Relaxed crystal structures

Be2AlB2 (P-3m1), relaxed in r2SCAN:
{"group": "P-3m1", "cell": {"a": 3.315, "c": 4.931}, "sites": [["Al", "1a", 0, 0, 0], ["Be", "2d", "1/3", "2/3", 0.3439], ["B", "2d", "1/3", "2/3", 0.7385]]}

MgBe2B2 (P-3m1), relaxed in r2SCAN:
{"group": "P-3m1", "cell": {"a": 3.334, "c": 5.473}, "sites": [["Mg", "1a", 0, 0, 0], ["Be", "2d", "1/3", "2/3", 0.3615], ["B", "2d", "1/3", "2/3", 0.7064]]}

Be (P-3m1), relaxed in r2SCAN:
{"group": "P-3m1", "cell": {"a": 2.246, "c": 9.025}, "sites": [["Be", "1a", 0, 0, 0], ["Be", "2d", "1/3", "2/3", 0.2028], ["Be", "2d", "1/3", "2/3", 0.598]]}

Be4B (P-3m1), relaxed in r2SCAN:
{"group": "P-3m1", "cell": {"a": 2.27, "c": 8.551}, "sites": [["B", "1a", 0, 0, 0], ["Be", "2d", "1/3", "2/3", 0.184], ["Be", "2d", "1/3", "2/3", 0.6033]]}

CuBe4 (P-3m1), relaxed in r2SCAN:
{"group": "P-3m1", "cell": {"a": 2.354, "c": 9.285}, "sites": [["Cu", "1a", 0, 0, 0], ["Be", "2d", "1/3", "2/3", 0.2099], ["Be", "2d", "1/3", "2/3", 0.596]]}

Co2Be3 (R-3m), relaxed in r2SCAN:
{"group": "R-3m", "cell": {"a": 3.622, "c": 11.392}, "sites": [["Co", "6c", 0, 0, 0.3992], ["Be", "3a", 0, 0, 0], ["Be", "6c", 0, 0, 0.1964]]}

WBe2B2 (P-3m1), relaxed in r2SCAN:
{"group": "P-3m1", "cell": {"a": 3.174, "c": 5.208}, "sites": [["W", "1a", 0, 0, 0], ["Be", "2d", "1/3", "2/3", 0.3577], ["B", "2d", "1/3", "2/3", 0.7448]]}

CoBe4 (P-3m1), relaxed in r2SCAN:
{"group": "P-3m1", "cell": {"a": 2.338, "c": 9.273}, "sites": [["Co", "1a", 0, 0, 0], ["Be", "2d", "1/3", "2/3", 0.2081], ["Be", "2d", "1/3", "2/3", 0.5962]]}

LiBe4 (P-3m1), relaxed in r2SCAN:
{"group": "P-3m1", "cell": {"a": 2.299, "c": 9.693}, "sites": [["Li", "1a", 0, 0, 0], ["Be", "2d", "1/3", "2/3", 0.2209], ["Be", "2d", "1/3", "2/3", 0.5927]]}

LiBe4 (P-3m1), relaxed in PBEsol:
{"group": "P-3m1", "cell": {"a": 2.291, "c": 9.65}, "sites": [["Li", "1a", 0, 0, 0], ["Be", "2d", "1/3", "2/3", 0.2207], ["Be", "2d", "1/3", "2/3", 0.5928]]}

TiBe2B2 (P-3m1), relaxed in r2SCAN:
{"group": "P-3m1", "cell": {"a": 3.22, "c": 5.273}, "sites": [["Ti", "1a", 0, 0, 0], ["Be", "2d", "1/3", "2/3", 0.3683], ["B", "2d", "1/3", "2/3", 0.7443]]}
